Relaxed structures from a DFT study of these cases:
- the reaction C3H9Si* + H2 → C3H10Si + H* at a full inhibitor layer of (dimethylamino)trimethylsilane (bound by SiMe3(NMe2) + H* → SiC3H9* + C2H7N; 2.8 per nm²) on amorphous SiO2 with 4.1 OH per nm²
- H2 adsorbed on a full inhibitor layer of (dimethylamino)trimethylsilane (bound by SiMe3(NMe2) + H* → SiC3H9* + C2H7N; 2.8 per nm²) on amorphous SiO2 with 4.1 OH per nm²

They can include metastable forms and reference structures, such as a clean host or a free molecule. Learned potentials proposed many of the starting structures, and made any amorphous part.

A slab (C12H44O60Si33), relaxed in r2SCAN+rVV10 with the first 34 atoms held:
149
Lattice="12.0481 0 0 -0.1842 12.0409 0 0 0 30" pbc="T T F"
H 6.495 8.504 6
H 1.397 2.37 6.221
H 5.891 4.253 6.189
H 11.44 11.547 6.235
O 0.269 11.591 6.618
O 0.771 2.226 6.933
O 8.161 3.645 7.092
H 10.633 4.226 7.212
Si 6.606 3.958 7.436
Si 6.571 8.685 7.449
Si 0.771 0.764 7.654
O 7.192 10.182 7.744
H 2.94 4.14 7.884
Si 9.444 3.98 8.027
O 5.941 2.668 8.148
O 7.549 7.546 8.092
O 5.076 8.57 8.086
O 2.237 0.405 8.21
O 6.488 5.182 8.481
O 9.145 0.083 8.704
O 11.695 0.874 8.784
O 9.067 5.368 8.81
O 3.884 10.753 8.875
O 9.703 2.679 8.951
Si 7.654 6.183 8.968
Si 7.948 10.878 9.001
Si 3.326 0.06 9.346
Si 10.2 1.178 9.301
Si 4.285 9.267 9.312
O 8.806 9.659 9.647
O 2.968 8.441 9.835
O 6.863 11.426 10.101
O 5.329 9.28 10.562
O 2.308 11.819 10.685
Si 3.007 4.299 9.329
O 3.023 5.896 9.454
O 4.472 1.162 9.663
Si 5.357 2.518 9.658
O 4.371 3.741 9.989
O 1.793 3.607 10.153
O 7.299 6.458 10.515
Si 2.856 7.018 10.572
O 6.545 2.646 10.761
O 10.333 1.097 10.909
Si 9.212 9.49 11.213
O 1.414 6.772 11.276
O 10.684 10.049 11.502
O 11.747 3.25 11.582
O 4.145 7.029 11.574
Si 1.315 3.316 11.678
O 9.022 7.972 11.705
Si 7.109 11.478 11.718
O 9.048 3.176 11.769
Si 10.454 2.355 11.94
Si 7.689 7.08 11.941
Si 4.981 8.394 11.913
Si 7.598 2.466 11.975
Si 2.001 0.298 12.127
O 7.89 0.882 12.074
O 8.199 10.373 12.096
O 2 1.93 12.213
O 0.306 11.867 12.373
O 6.422 7.961 12.524
O 1.728 4.573 12.648
Si 1.183 6.113 12.749
Si 11.392 10.659 12.822
O 5.906 11.215 12.774
O 4.004 9.236 12.879
O 8.01 5.954 13.038
O 2.748 11.598 13.23
O 10.689 1.847 13.446
O 7.055 2.875 13.448
O 11.728 6.094 13.357
O 0.234 9.414 13.352
O 1.94 7.206 13.7
Si 3.359 10.272 13.943
O 10.34 11.303 13.898
Si 1.138 8.492 14.335
Si 5.915 11.325 14.417
Si 10.193 0.752 14.53
Si 8.338 6.148 14.626
H 6.653 7.59 14.737
O 6.068 0.848 14.802
O 8.639 1.133 14.822
Si 7.243 1.949 14.783
H 4.143 3.065 14.784
H 4.868 4.678 14.769
O 9.719 6.995 14.758
Si 11.256 6.535 14.873
O 2.283 9.492 14.873
H 1.919 0.742 15.033
O 4.51 10.741 14.951
O 7.101 10.523 15.141
O 7.097 6.953 15.308
C 4.409 3.921 15.411
O 8.649 4.785 15.395
O 0.092 7.83 15.371
H 1.414 2.333 15.591
H 7.968 4.175 15.733
H 3.479 4.339 15.806
O 10.933 0.888 15.941
C 1.666 1.322 15.921
O 11.534 5.35 15.912
O 6.994 2.886 16.082
H -0.08 10.229 16.089
H 9.697 9.529 16.175
H 2.569 1.377 16.532
Si 0.243 0.547 16.832
Si 5.558 3.437 16.79
H 8.74 8.193 16.803
Si 7.409 10.262 16.773
C 8.951 9.253 16.922
H 5.702 8.473 16.977
C 0.226 10.746 16.998
H 1.255 10.454 17.22
H 4.699 1.159 17.29
H 6.435 5.711 17.262
H 8.783 0.331 17.362
H 1.546 3.676 17.416
H 7.039 0.548 17.504
H 10.195 3.138 17.465
C 5.947 9.385 17.525
H 5.058 10.018 17.548
Si 11.605 5.187 17.564
H 1.996 5.363 17.68
C 7.67 11.883 17.658
C 6.036 4.883 17.85
H 11.635 10.373 17.801
C 4.857 2.081 17.853
H 9.284 4.563 17.946
H 9.39 9.41 17.911
C 1.279 4.584 17.958
C 10.233 4.041 18.077
H 0.081 7.557 18.101
H 10.392 7.266 18.159
H 3.894 2.398 18.263
H 5.158 5.251 18.388
C 11.366 6.835 18.397
C 0.041 1.216 18.555
H 0.104 2.298 18.629
H 6.781 4.591 18.594
H 6.183 9.095 18.553
H 5.517 1.859 18.695
H 7.724 11.679 18.732
H 11.13 0.903 18.975
H 1.402 4.389 19.026
H 10.318 3.745 19.126
H 0.829 0.789 19.183
H 11.416 6.711 19.482

A slab (C12H46O60Si33), relaxed in r2SCAN+rVV10 with the first 34 atoms held:
151
Lattice="12.0481 0 0 -0.1842 12.0409 0 0 0 30" pbc="T T F"
H 6.495 8.504 6
H 1.397 2.37 6.221
H 5.891 4.253 6.189
H 11.44 11.547 6.235
O 0.269 11.591 6.618
O 0.771 2.226 6.933
O 8.161 3.645 7.092
H 10.633 4.226 7.212
Si 6.606 3.958 7.436
Si 6.571 8.685 7.449
Si 0.771 0.764 7.654
O 7.192 10.182 7.744
H 2.94 4.14 7.884
Si 9.444 3.98 8.027
O 5.941 2.668 8.148
O 7.549 7.546 8.092
O 5.076 8.57 8.086
O 2.237 0.405 8.21
O 6.488 5.182 8.481
O 9.145 0.083 8.704
O 11.695 0.874 8.784
O 9.067 5.368 8.81
O 3.884 10.753 8.875
O 9.703 2.679 8.951
Si 7.654 6.183 8.968
Si 7.948 10.878 9.001
Si 3.326 0.06 9.346
Si 10.2 1.178 9.301
Si 4.285 9.267 9.312
O 8.806 9.659 9.647
O 2.968 8.441 9.835
O 6.863 11.426 10.101
O 5.329 9.28 10.562
O 2.308 11.819 10.685
Si 3.003 4.294 9.329
O 3 5.889 9.472
O 4.471 1.162 9.662
Si 5.357 2.518 9.661
O 4.372 3.744 9.988
O 1.791 3.582 10.137
O 7.291 6.458 10.512
Si 2.844 7.024 10.579
O 6.534 2.638 10.778
O 10.333 1.095 10.908
Si 9.218 9.483 11.21
O 1.398 6.807 11.284
O 10.69 10.039 11.501
O 11.742 3.259 11.573
O 4.136 7.033 11.579
Si 1.311 3.317 11.665
O 9.02 7.965 11.698
Si 7.115 11.467 11.721
O 9.042 3.174 11.759
Si 10.451 2.36 11.929
Si 7.683 7.079 11.937
Si 4.974 8.398 11.914
Si 7.599 2.455 11.983
Si 1.998 0.3 12.126
O 7.892 0.87 12.082
O 8.212 10.368 12.096
O 1.991 1.932 12.213
O 0.307 11.859 12.371
O 6.418 7.965 12.52
O 1.736 4.592 12.607
Si 1.173 6.121 12.747
Si 11.396 10.65 12.822
O 5.928 11.184 12.791
O 3.993 9.237 12.883
O 7.999 5.953 13.034
O 2.745 11.603 13.23
O 10.686 1.851 13.432
O 11.72 6.087 13.362
O 0.227 9.401 13.357
O 7.089 2.849 13.472
O 1.934 7.201 13.711
Si 3.347 10.275 13.947
O 10.351 11.3 13.902
Si 1.13 8.485 14.346
Si 5.932 11.284 14.435
Si 10.248 0.756 14.534
Si 8.306 6.177 14.625
H 4.789 4.516 14.734
O 9.694 7.02 14.745
H 6.628 7.629 14.685
O 6.132 0.804 14.826
Si 7.291 1.922 14.807
H 4.127 2.877 14.816
H 1.227 3.145 14.77
O 8.701 1.127 14.878
H 0.493 3.111 14.881
Si 11.226 6.536 14.871
O 2.266 9.5 14.883
O 4.502 10.744 14.949
H 1.949 0.475 15.213
O 7.075 10.442 15.194
O 7.044 6.982 15.265
C 4.369 3.764 15.408
O 8.602 4.831 15.427
O 0.083 7.814 15.377
H 7.925 4.201 15.734
H 3.433 4.165 15.806
O 11.089 0.92 15.888
O 11.456 5.347 15.912
O 7.011 2.865 16.095
H 11.482 10.048 16.138
C 1.879 0.664 16.285
H 2.178 1.7 16.448
H 9.404 8.969 16.436
H 2.611 0.02 16.778
Si 5.55 3.364 16.79
Si 7.278 10.199 16.849
Si 0.174 0.296 16.932
H 5.297 8.729 17.051
C 11.778 10.506 17.081
H 6.304 5.693 17.187
H 8.178 7.929 17.157
C 8.594 8.935 17.164
H 8.97 0.079 17.348
H 4.78 1.069 17.304
H 1.447 3.586 17.339
H 10.205 3.02 17.395
H 0.642 10.009 17.418
H 7.288 0.577 17.486
Si 11.54 5.109 17.551
H 1.941 5.261 17.597
C 5.671 9.606 17.585
H 4.888 10.366 17.572
C 7.794 11.795 17.666
C 5.957 4.863 17.806
H 10.992 10.281 17.804
C 4.916 1.992 17.872
H 9.235 4.395 17.914
C 1.22 4.495 17.898
C 10.204 3.908 18.03
H 10.295 7.138 18.218
H -0.023 7.468 18.157
H 9.02 9.124 18.153
H 3.946 2.268 18.296
H 5.065 5.198 18.341
C 11.28 6.723 18.44
C 11.988 1.043 18.619
H 6.725 4.639 18.551
H 5.844 9.311 18.624
H 5.598 1.792 18.701
H 0.169 2.106 18.657
H 7.828 11.628 18.748
H 10.965 0.903 18.977
H 1.376 4.291 18.961
H 10.305 3.588 19.07
H 0.609 0.53 19.317
H 11.34 6.574 19.522

A slab (C12H46O60Si33), relaxed in r2SCAN+rVV10 with the first 34 atoms held:
151
Lattice="12.0481 0 0 -0.1842 12.0409 0 0 0 30" pbc="T T F"
H 6.495 8.504 6
H 1.397 2.37 6.221
H 5.891 4.253 6.189
H 11.44 11.547 6.235
O 0.269 11.591 6.618
O 0.771 2.226 6.933
O 8.161 3.645 7.092
H 10.633 4.226 7.212
Si 6.606 3.958 7.436
Si 6.571 8.685 7.449
Si 0.771 0.764 7.654
O 7.192 10.182 7.744
H 2.94 4.14 7.884
Si 9.444 3.98 8.027
O 5.941 2.668 8.148
O 7.549 7.546 8.092
O 5.076 8.57 8.086
O 2.237 0.405 8.21
O 6.488 5.182 8.481
O 9.145 0.083 8.704
O 11.695 0.874 8.784
O 9.067 5.368 8.81
O 3.884 10.753 8.875
O 9.703 2.679 8.951
Si 7.654 6.183 8.968
Si 7.948 10.878 9.001
Si 3.326 0.06 9.346
Si 10.2 1.178 9.301
Si 4.285 9.267 9.312
O 8.806 9.659 9.647
O 2.968 8.441 9.835
O 6.863 11.426 10.101
O 5.329 9.28 10.562
O 2.308 11.819 10.685
Si 3.007 4.299 9.329
O 3.022 5.895 9.455
O 4.472 1.162 9.663
Si 5.357 2.518 9.658
O 4.372 3.742 9.99
O 1.793 3.605 10.152
O 7.297 6.459 10.514
Si 2.855 7.019 10.572
O 6.545 2.646 10.761
O 10.334 1.097 10.909
Si 9.211 9.491 11.214
O 1.413 6.771 11.277
O 10.683 10.047 11.504
O 11.747 3.251 11.582
O 4.144 7.03 11.575
Si 1.315 3.314 11.676
O 9.02 7.971 11.704
Si 7.109 11.479 11.718
O 9.048 3.177 11.77
Si 10.454 2.356 11.94
Si 7.687 7.08 11.941
Si 4.981 8.394 11.913
Si 7.598 2.467 11.975
Si 2.001 0.296 12.127
O 7.892 0.882 12.073
O 8.197 10.372 12.097
O 1.998 1.928 12.212
O 0.307 11.863 12.374
O 6.421 7.961 12.524
O 1.733 4.571 12.646
Si 1.187 6.11 12.75
Si 11.391 10.656 12.824
O 5.904 11.221 12.773
O 4.004 9.239 12.877
O 8.007 5.953 13.036
O 2.747 11.6 13.233
O 10.69 1.847 13.447
O 7.054 2.876 13.447
O 11.734 6.086 13.363
O 0.23 9.41 13.358
O 1.943 7.204 13.7
Si 3.359 10.272 13.943
O 10.339 11.305 13.898
Si 1.139 8.489 14.336
Si 5.914 11.33 14.417
Si 10.191 0.754 14.529
Si 8.342 6.146 14.623
H 6.663 7.596 14.75
O 6.064 0.852 14.805
O 8.638 1.136 14.82
Si 7.241 1.952 14.784
H 4.15 3.124 14.789
H 4.891 4.73 14.792
O 9.723 6.994 14.751
Si 11.258 6.531 14.877
O 2.286 9.488 14.871
H 1.899 0.834 15.003
O 4.51 10.741 14.952
O 7.103 10.53 15.136
O 7.107 6.952 15.313
C 4.425 3.969 15.425
O 8.655 4.781 15.387
O 0.098 7.823 15.376
H 1.377 2.403 15.605
H 7.974 4.173 15.726
H 3.501 4.393 15.827
O 10.931 0.887 15.942
C 1.651 1.389 15.909
O 11.521 5.348 15.921
O 6.996 2.89 16.082
H 9.75 9.679 16.141
H -0.022 10.26 16.056
H 2.561 1.444 16.507
H 8.858 8.265 16.683
Si 0.253 0.57 16.822
Si 5.57 3.457 16.797
Si 7.439 10.274 16.764
C 9.019 9.324 16.869
H 5.815 8.411 17.003
C 0.277 10.772 16.969
H 1.312 10.499 17.183
H 4.671 1.189 17.285
H 6.509 5.701 17.291
H 8.74 0.385 17.354
H 10.207 3.087 17.43
H 6.989 0.528 17.525
H 1.542 3.722 17.457
C 6.015 9.347 17.529
H 5.099 9.941 17.53
Si 11.558 5.174 17.572
H 1.941 5.419 17.737
C 7.651 11.896 17.659
H 11.697 10.38 17.771
C 4.846 2.106 17.852
H 9.25 4.483 17.911
C 6.072 4.885 17.869
H 9.452 9.439 17.866
C 1.241 4.62 17.998
C 10.211 3.985 18.051
H -0.101 7.579 18.093
H 10.236 7.169 18.225
H 3.888 2.439 18.262
H 5.196 5.281 18.39
C 11.247 6.806 18.416
C 0.05 1.213 18.556
H 6.792 4.569 18.628
H 6.256 9.097 18.566
H 5.5 1.869 18.694
H 0.111 2.293 18.65
H 7.731 11.684 18.73
H 11.139 0.889 18.969
H 10.289 3.681 19.098
H 1.349 4.422 19.068
H 0.838 0.774 19.175
H 11.352 6.68 19.498
H 10.856 9.429 20.221
H 10.697 10.136 20.381

A slab (C12H44O60Si33), relaxed in r2SCAN+rVV10 with the first 34 atoms held:
149
Lattice="12.0481 0 0 -0.1842 12.0409 0 0 0 30" pbc="T T F"
H 6.495 8.504 6
H 1.397 2.37 6.221
H 5.891 4.253 6.189
H 11.44 11.547 6.235
O 0.269 11.591 6.618
O 0.771 2.226 6.933
O 8.161 3.645 7.092
H 10.633 4.226 7.212
Si 6.606 3.958 7.436
Si 6.571 8.685 7.449
Si 0.771 0.764 7.654
O 7.192 10.182 7.744
H 2.94 4.14 7.884
Si 9.444 3.98 8.027
O 5.941 2.668 8.148
O 7.549 7.546 8.092
O 5.076 8.57 8.086
O 2.237 0.405 8.21
O 6.488 5.182 8.481
O 9.145 0.083 8.704
O 11.695 0.874 8.784
O 9.067 5.368 8.81
O 3.884 10.753 8.875
O 9.703 2.679 8.951
Si 7.654 6.183 8.968
Si 7.948 10.878 9.001
Si 3.326 0.06 9.346
Si 10.2 1.178 9.301
Si 4.285 9.267 9.312
O 8.806 9.659 9.647
O 2.968 8.441 9.835
O 6.863 11.426 10.101
O 5.329 9.28 10.562
O 2.308 11.819 10.685
Si 3.009 4.298 9.329
O 3.028 5.895 9.452
O 4.472 1.161 9.662
Si 5.358 2.517 9.658
O 4.372 3.74 9.991
O 1.793 3.606 10.15
O 7.296 6.457 10.514
Si 2.856 7.017 10.57
O 6.546 2.644 10.759
O 10.334 1.098 10.91
Si 9.209 9.49 11.215
O 1.413 6.766 11.269
O 10.681 10.046 11.51
O 11.748 3.251 11.581
O 4.143 7.03 11.576
Si 1.316 3.313 11.674
O 9.019 7.97 11.703
Si 7.107 11.481 11.719
O 9.048 3.178 11.768
Si 10.454 2.357 11.94
Si 7.686 7.08 11.941
Si 4.98 8.395 11.912
Si 7.599 2.467 11.974
Si 1.998 0.294 12.128
O 7.893 0.882 12.075
O 8.193 10.371 12.097
O 1.997 1.927 12.21
O 0.304 11.861 12.375
O 6.421 7.963 12.523
O 1.735 4.57 12.643
Si 1.186 6.108 12.743
Si 11.387 10.658 12.83
O 5.9 11.226 12.772
O 4.005 9.242 12.876
O 8.004 5.955 13.038
O 2.742 11.598 13.236
O 10.687 1.853 13.449
O 7.054 2.881 13.444
O 11.734 6.084 13.355
O 0.222 9.413 13.372
O 1.942 7.205 13.69
Si 3.359 10.271 13.944
O 10.333 11.313 13.898
Si 1.139 8.484 14.337
Si 5.91 11.337 14.415
Si 10.188 0.761 14.533
Si 8.34 6.159 14.624
O 9.727 6.998 14.746
O 6.059 0.86 14.8
O 8.636 1.148 14.829
Si 7.236 1.96 14.784
H 4.142 3.163 14.769
H 4.888 4.766 14.781
H 6.679 7.633 14.75
Si 11.259 6.523 14.871
O 2.29 9.479 14.869
H 1.903 0.943 14.964
O 4.508 10.746 14.952
O 7.1 10.541 15.134
O 7.116 6.982 15.311
C 4.419 4.004 15.41
O 8.641 4.798 15.398
O 0.106 7.807 15.379
H 1.308 2.488 15.568
H 7.957 4.186 15.725
H 3.494 4.429 15.811
O 10.931 0.887 15.946
C 1.632 1.488 15.87
O 11.505 5.328 15.905
H 0.058 10.296 16.046
O 6.981 2.903 16.077
H 9.822 9.988 16.208
H 2.542 1.589 16.464
H 9.052 8.435 16.484
Si 0.28 0.615 16.801
Si 5.556 3.482 16.785
C 9.099 9.463 16.834
Si 7.456 10.299 16.76
C 0.364 10.824 16.947
H 5.938 8.347 17.008
H 1.412 10.584 17.138
H 4.623 1.226 17.275
H 6.513 5.718 17.286
H 8.634 0.466 17.372
H 10.225 3.017 17.374
H 6.875 0.509 17.524
H 1.542 3.816 17.512
C 6.09 9.293 17.529
H 5.145 9.841 17.531
Si 11.486 5.159 17.559
C 7.573 11.926 17.664
C 4.813 2.141 17.84
H 1.847 5.531 17.796
H 11.815 10.42 17.767
H 9.208 4.363 17.873
C 6.062 4.907 17.859
H 9.477 9.464 17.859
C 10.189 3.905 18.008
C 1.181 4.699 18.042
H 10.017 7.063 18.144
H 11.699 7.593 18.063
H 3.862 2.489 18.254
H 5.184 5.313 18.37
C 11.045 6.776 18.373
C 0.1 1.242 18.543
H 0.146 2.322 18.645
H 6.77 4.584 18.627
H 6.345 9.061 18.567
H 5.466 1.896 18.681
H 7.652 11.716 18.736
H 11.207 0.897 18.98
H 10.276 3.589 19.05
H 0.913 0.813 19.137
H 1.27 4.511 19.115
H 11.121 6.673 19.46

A slab (C9H36O60Si32), relaxed in r2SCAN+rVV10 with the first 34 atoms held:
137
Lattice="12.0481 0 0 -0.1842 12.0409 0 0 0 30" pbc="T T F"
H 6.495 8.504 6
H 1.397 2.37 6.221
H 5.891 4.253 6.189
H 11.44 11.547 6.235
O 0.269 11.591 6.618
O 0.771 2.226 6.933
O 8.161 3.645 7.092
H 10.633 4.226 7.212
Si 6.606 3.958 7.436
Si 6.571 8.685 7.449
Si 0.771 0.764 7.654
O 7.192 10.182 7.744
H 2.94 4.14 7.884
Si 9.444 3.98 8.027
O 5.941 2.668 8.148
O 7.549 7.546 8.092
O 5.076 8.57 8.086
O 2.237 0.405 8.21
O 6.488 5.182 8.481
O 9.145 0.083 8.704
O 11.695 0.874 8.784
O 9.067 5.368 8.81
O 3.884 10.753 8.875
O 9.703 2.679 8.951
Si 7.654 6.183 8.968
Si 7.948 10.878 9.001
Si 3.326 0.06 9.346
Si 10.2 1.178 9.301
Si 4.285 9.267 9.312
O 8.806 9.659 9.647
O 2.968 8.441 9.835
O 6.863 11.426 10.101
O 5.329 9.28 10.562
O 2.308 11.819 10.685
Si 3.01 4.302 9.328
O 3.033 5.897 9.455
O 4.471 1.161 9.66
Si 5.355 2.515 9.656
O 4.373 3.741 9.989
O 1.794 3.614 10.151
O 7.303 6.45 10.521
Si 2.861 7.02 10.571
O 6.538 2.633 10.763
O 10.332 1.096 10.907
Si 9.217 9.479 11.208
O 1.417 6.781 11.269
O 10.698 10.021 11.48
O 11.739 3.267 11.563
O 4.143 7.035 11.581
O 9.039 3.184 11.735
Si 1.307 3.324 11.672
O 9.017 7.964 11.709
Si 7.115 11.471 11.717
Si 10.447 2.371 11.915
Si 4.976 8.404 11.92
Si 7.6 2.462 11.967
Si 7.683 7.075 11.951
Si 1.998 0.299 12.131
O 7.89 0.877 12.088
O 8.211 10.371 12.089
O 1.979 1.933 12.208
O 0.307 11.849 12.362
O 6.416 7.962 12.528
O 1.717 4.582 12.644
Si 1.184 6.128 12.742
Si 11.388 10.644 12.804
O 5.913 11.189 12.768
O 3.988 9.248 12.88
O 8.006 5.96 13.063
O 2.744 11.619 13.248
O 11.721 6.127 13.33
O 10.666 1.866 13.422
O 7.081 2.884 13.443
O 0.211 9.403 13.37
O 1.934 7.216 13.704
O 10.296 11.301 13.828
Si 3.35 10.285 13.953
Si 1.13 8.499 14.352
Si 5.926 11.311 14.411
Si 10.197 0.737 14.478
H 4.27 3.479 14.485
H 5.161 4.994 14.674
Si 8.346 6.148 14.652
O 6.091 0.84 14.766
Si 7.251 1.953 14.776
O 9.732 6.985 14.784
H 6.683 7.618 14.793
O 8.672 1.172 14.871
Si 11.272 6.529 14.86
O 2.267 9.51 14.884
O 4.52 10.735 14.952
O 7.119 10.526 15.14
C 4.564 4.248 15.204
O 7.123 6.962 15.345
O 8.647 4.786 15.438
O 0.1 7.816 15.397
H 3.65 4.743 15.546
H 7.947 4.178 15.738
O 11.093 0.734 15.822
O 11.565 5.297 15.84
O 6.952 2.894 16.062
H 9.304 8.689 16.318
H 10.972 1.461 16.439
H 9.938 10.33 16.464
Si 5.49 3.526 16.646
H 4.334 1.335 16.766
Si 7.492 10.312 16.768
C 9.206 9.626 16.864
H 6.159 8.226 17.078
H 10.171 3.115 17.294
H 8.407 0.586 17.38
C 4.501 2.171 17.449
H 6.533 5.635 17.406
H 11.897 2.662 17.519
Si 11.603 5.1 17.485
C 6.205 9.211 17.541
H 5.216 9.672 17.476
H 6.656 0.409 17.551
H 1.984 4.678 17.566
H 3.522 2.562 17.739
C 7.429 11.941 17.678
C 11.097 3.34 17.831
H 1.639 6.396 17.792
C 5.988 4.817 17.882
H 9.411 6.159 17.916
H 9.462 9.442 17.911
C 1.307 5.387 18.049
H 10.723 7.334 18.055
C 10.431 6.306 18.278
H 4.982 1.791 18.352
H 5.103 5.247 18.359
H 6.436 9.069 18.601
H 6.617 4.389 18.666
H 7.547 11.737 18.747
H 10.92 3.165 18.893
H 1.409 5.262 19.13
H 10.425 6.189 19.365
